Relaxed surfaces of Cu3SiSe4 (I-42m)

Miller indices refer to the conventional cell with roughly a = 5.5 Å, c = 11.0 Å. A slab's termination, or an adsorbate's site, needn't be the most stable one. Unless it was free, the lattice is the bulk crystal's, which may come from another functional.

A (102) slab (18 Cu, 24 Se and 6 Si atoms), relaxed in r2SCAN+rVV10:
48
Lattice="5.4408 0 0 0 15.4304 0 0 0 23.8588" pbc="T T F"
Se 3.921 0.178 6.635
Se 4.203 11.955 6.929
Se 3.872 8.014 7.047
Se 4.156 3.996 7.071
Cu 3.004 2.053 7.675
Cu 3.097 5.994 7.678
Cu 3.187 10.064 7.826
Si 3.273 13.812 7.773
Cu 5.028 15.428 8.744
Cu 5.195 7.763 8.937
Se 1.115 1.946 8.988
Si 5.365 3.926 8.978
Cu 5.439 11.56 8.986
Se 1.356 13.669 8.954
Se 1.228 5.849 9.095
Se 1.35 9.613 9.174
Cu 2.666 1.942 10.811
Se 4.046 3.917 10.889
Se 4.013 11.57 10.949
Se 4.066 15.424 10.948
Cu 2.643 5.85 11.01
Se 4.051 7.778 11.041
Cu 2.626 13.508 10.963
Si 2.716 9.663 11.053
Si 5.436 0.054 12.806
Se 1.331 1.939 12.817
Cu 5.364 3.867 12.849
Se 1.346 9.724 12.911
Cu 5.346 11.639 12.896
Se 1.293 13.577 12.91
Se 1.326 5.8 12.97
Cu 5.386 7.775 13.047
Se 4.07 0.104 14.685
Se 3.949 3.868 14.763
Cu 2.475 1.954 14.922
Si 2.645 5.791 14.88
Se 3.835 7.771 14.871
Se 4.077 11.478 14.905
Cu 2.718 13.587 14.873
Cu 2.308 9.719 15.115
Cu 0.467 15.083 16.032
Si 0.553 11.336 16.086
Cu 0.376 3.722 16.181
Cu 0.283 7.663 16.184
Se 1.151 1.703 16.811
Se 1.436 5.721 16.788
Se 1.483 13.192 16.93
Se 1.201 9.539 17.224

A (101) slab (18 Cu, 24 Se and 6 Si atoms), relaxed in r2SCAN+rVV10:
48
Lattice="5.4408 0 0 0 12.2186 0 0 0 28.7548" pbc="T T F"
Se 1.489 10.302 7.639
Se 4.147 4.392 7.657
Se 3.878 0.574 8.675
Se 1.375 6.577 8.735
Cu 3.101 2.791 8.881
Cu 0.341 8.635 8.883
Cu 5.423 11.072 9.33
Si 5.381 4.936 9.415
Si 2.649 11.002 9.435
Se 1.199 3.089 10.154
Se 3.912 9.16 10.204
Cu 5.291 1.166 10.55
Cu 2.508 7.207 10.68
Se 4.102 5.541 11.292
Se 1.421 11.688 11.326
Cu 2.709 3.692 11.886
Cu 0.02 9.815 11.916
Se 4.126 1.868 12.555
Se 1.386 7.975 12.635
Cu 5.421 6.129 13.149
Cu 2.774 0.061 13.228
Se 1.338 4.282 13.775
Se 4.044 10.375 13.784
Si 0.012 2.481 14.345
Si 2.732 8.579 14.41
Se 1.323 0.685 14.97
Se 4.058 6.778 14.98
Cu 0.053 10.998 15.527
Cu 2.7 4.931 15.606
Se 4.107 3.085 16.12
Se 1.405 9.192 16.199
Cu 2.74 1.245 16.838
Cu 5.43 7.367 16.869
Se 4.141 11.59 17.428
Se 1.382 5.519 17.462
Cu 5.229 3.853 18.075
Cu 2.57 9.894 18.205
Se 1.191 1.899 18.551
Se 3.92 7.971 18.601
Si 5.369 0.058 19.32
Si 2.66 6.124 19.339
Cu 2.703 12.206 19.425
Cu 3.061 2.425 19.872
Cu 0.38 8.268 19.874
Se 4.095 4.483 20.02
Se 1.158 10.486 20.08
Se 4.209 0.758 21.116
Se 1.427 6.668 21.098

A (215) slab (21 Cu, 28 Se and 7 Si atoms), relaxed in r2SCAN+rVV10 with the first 20 atoms held:
56
Lattice="10.1945 0 0 -2.9352 9.7628 0 0 0 25.3016" pbc="T T F"
Cu 0.742 8.545 10.731
Se -1.435 9.464 10.931
Cu 2.935 5.398 11.137
Se 0.722 6.266 11.386
Cu 5.129 2.251 11.544
Se 2.915 3.081 11.724
Si 4.387 8.866 11.951
Se 2.248 9.718 12.136
Cu 6.581 5.719 12.358
Se 4.404 6.638 12.558
Cu 8.774 2.572 12.764
Se 6.561 3.44 13.012
Cu -2.162 9.188 13.171
Se 8.754 0.255 13.351
Si 0.031 6.041 13.578
Se 8.087 6.893 13.763
Cu 2.225 2.894 13.985
Se 0.048 3.813 14.185
Cu 1.483 9.509 14.391
Se 2.205 0.615 14.639
Se -2.344 8.536 6.986
Se -0.236 5.419 7.442
Si -0.593 7.594 7.844
Se 1.839 2.152 8.102
Se 1.333 8.759 8.281
Cu 1.67 4.49 8.423
Cu 3.897 1.268 8.697
Se 3.709 5.592 8.678
Se 5.842 2.493 9.111
Cu 7.483 8.214 9.299
Cu 3.097 7.72 9.399
Si 5.462 4.636 9.743
Cu -0.582 5.084 9.772
Se 5.084 9.001 9.77
Cu 7.81 1.549 9.865
Se 7.302 5.877 10.092
Si 1.455 1.926 10.297
Se -0.639 2.852 10.581
Cu 3.704 6.404 14.813
Se 1.453 7.207 14.999
Si 5.948 3.239 15.219
Se 3.768 4.089 15.377
Se 5.987 0.988 15.73
Cu 5.266 9.704 15.654
Cu 7.226 6.619 16.023
Se 5.106 7.509 16.287
Cu -0.584 3.688 16.54
Se 7.257 4.316 16.7
Si 1.387 0.358 16.833
Cu 0.158 6.635 16.888
Se 9.507 1.297 17.031
Cu 4.393 1.304 17.27
Cu 2.665 3.345 17.293
Se -1.654 7.933 17.529
Se 0.94 4.773 17.903
Se 2.572 1.351 18.547

A (305) slab (24 Cu, 32 Se and 8 Si atoms), relaxed in r2SCAN+rVV10 with the first 24 atoms held:
64
Lattice="5.4408 0 0 -2.7204 21.3147 0 0 0 25.0976" pbc="T T F"
Se 4.046 8.274 10.507
Cu 2.72 6.317 10.697
Se 4.115 4.405 10.833
Cu 2.72 2.476 11.046
Se 4.115 0.546 11.259
Cu 0 19.948 11.395
Se 1.325 17.991 11.585
Si 0 16.107 11.744
Se 1.325 14.222 11.903
Cu 0 12.265 12.093
Se 1.395 10.352 12.229
Cu 0 8.423 12.442
Se 1.395 6.494 12.655
Cu 0 4.581 12.791
Se 1.325 2.624 12.981
Si 0 0.74 13.14
Se -1.395 20.17 13.3
Cu 2.72 18.212 13.49
Se -1.325 16.3 13.626
Cu 2.72 14.371 13.839
Se -1.325 12.441 14.052
Cu 2.72 10.529 14.188
Se 4.046 8.572 14.378
Si 2.72 6.687 14.537
Se 3.907 0.315 7.048
Se 4.133 4.261 7.095
Se 1.466 18.001 7.508
Cu 3.081 2.368 7.801
Se 1.174 13.996 7.924
Si 0.503 19.882 8.226
Se 1.507 10.016 8.405
Cu 0.539 16.11 8.506
Se 1.448 6.035 8.699
Cu 0.412 12.052 8.793
Si -0.012 4.288 8.902
Cu 5.151 0.348 9.083
Cu 0.426 8.064 9.089
Se 1.201 2.298 9.168
Se -1.38 19.852 9.444
Cu 2.676 17.78 9.603
Cu 2.508 14.016 9.826
Se -1.347 15.887 9.875
Se -1.46 12.114 10.212
Si 2.71 10.169 10.316
Se 4 4.739 14.668
Se 4.097 0.961 15.008
Cu 2.522 2.843 15.048
Cu -0.038 20.38 15.286
Se 1.367 18.314 15.454
Se 1.239 14.583 15.704
Cu -0.304 16.538 15.802
Cu 0.326 8.532 15.881
Si 0 12.649 15.949
Cu 0.442 4.778 16.081
Se 1.228 10.695 16.069
Cu 0.541 0.71 16.372
Se 1.627 6.763 16.53
Si -2.182 18.259 16.665
Se 1.192 2.826 16.951
Cu 3.038 14.42 17.142
Cu 2.833 11.769 17.201
Se -1.233 20.152 17.383
Se -1.514 16.512 17.853
Se -0.875 12.874 18.059
